Relaxed structures: SrPtGa2Si

In SrPtGa2Si at 10 GPa, every Si atom was replaced by Ge, Sn or Pb. Each began in the structure of SrPtGa2Si, and the atoms and the lattice relaxed at 10 GPa within its symmetry.

SrPtGa2Si (I4mm), at 10 GPa, relaxed in PBEsol (GPAW):
{"group": "I4mm", "cell": {"a": 4.131, "c": 10.462}, "sites": [["Ga", "4b", 0, 0.5, 0.2577], ["Pt", "2a", 0, 0, 0.6265], ["Si", "2a", 0, 0, 0.4044], ["Sr", "2a", 0, 0, 0.9996]]}

SrPtGa2Ge (I4mm), at 10 GPa, relaxed in r2SCAN (VASP):
{"group": "I4mm", "cell": {"a": 4.173, "c": 10.642}, "sites": [["Ga", "4b", 0, 0.5, 0.2553], ["Ge", "2a", 0, 0, 0.4031], ["Pt", "2a", 0, 0, 0.6319], ["Sr", "2a", 0, 0, 0.0004]]}

SrPtGa2Ge (I4mm), at 10 GPa, relaxed in PBEsol (GPAW):
{"group": "I4mm", "cell": {"a": 4.15, "c": 10.638}, "sites": [["Ga", "4b", 0, 0.5, 0.2555], ["Ge", "2a", 0, 0, 0.4042], ["Pt", "2a", 0, 0, 0.6309], ["Sr", "2a", 0, 0, 0.9998]]}

SrPtGa2Sn (I4mm), at 10 GPa, relaxed in r2SCAN (VASP):
{"group": "I4mm", "cell": {"a": 4.316, "c": 10.869}, "sites": [["Ga", "4b", 0, 0.5, 0.2478], ["Pt", "2a", 0, 0, 0.6401], ["Sn", "2a", 0, 0, 0.4028], ["Sr", "2a", 0, 0, 0.0074]]}

SrPtGa2Sn (I4mm), at 10 GPa, relaxed in PBEsol (GPAW):
{"group": "I4mm", "cell": {"a": 4.281, "c": 10.872}, "sites": [["Ga", "4b", 0, 0.5, 0.2483], ["Pt", "2a", 0, 0, 0.6384], ["Sn", "2a", 0, 0, 0.4034], ["Sr", "2a", 0, 0, 0.0076]]}

SrPtGa2Pb (I4mm), at 10 GPa, relaxed in r2SCAN (VASP):
{"group": "I4mm", "cell": {"a": 4.359, "c": 11.002}, "sites": [["Ga", "4b", 0, 0.5, 0.2445], ["Pb", "2a", 0, 0, 0.4034], ["Pt", "2a", 0, 0, 0.6452], ["Sr", "2a", 0, 0, 0.0084]]}

SrPtGa2Pb (I4mm), at 10 GPa, relaxed in PBEsol (GPAW):
{"group": "I4mm", "cell": {"a": 4.321, "c": 11.007}, "sites": [["Ga", "4b", 0, 0.5, 0.2452], ["Pb", "2a", 0, 0, 0.4036], ["Pt", "2a", 0, 0, 0.6426], ["Sr", "2a", 0, 0, 0.0093]]}
